Relaxed structures from a DFT study of gaseous V(OMe); name: methoxovanadium

They can include metastable forms and fragments. An ion may have rearranged or come apart. Learned potentials proposed many of the starting structures.

The neutral form of V(OMe) (1 C, 3 H, 1 O and 1 V atoms, quintet), relaxed in ωB97X-D3(BJ):
6
pbc="F F F"
V -1.301 1.339 -1.579
C 0.298 -0.271 0.341
O -0.799 -0.013 -0.494
H -0.039 -0.403 1.376
H 0.803 -1.193 0.027
H 1.038 0.541 0.328

The cation of V(OMe) (1 C, 3 H, 1 O and 1 V atoms, charge +1, quartet), relaxed in ωB97X-D3(BJ):
6
pbc="F F F"
V -1.632 1.063 -1.631
C 0.376 -0.245 0.377
O -0.534 0.348 -0.551
H -0.155 -0.435 1.31
H 0.743 -1.179 -0.049
H 1.201 0.447 0.543

The anion of V(OMe) (1 C, 3 H, 1 O and 1 V atoms, charge -1, quartet), relaxed in ωB97X-D3(BJ):
6
pbc="F F F"
V -1.392 1.3 -1.553
C 0.306 -0.258 0.329
O -0.8 -0.126 -0.503
H -0.001 -0.467 1.368
H 0.949 -1.093 0.004
H 0.938 0.645 0.354
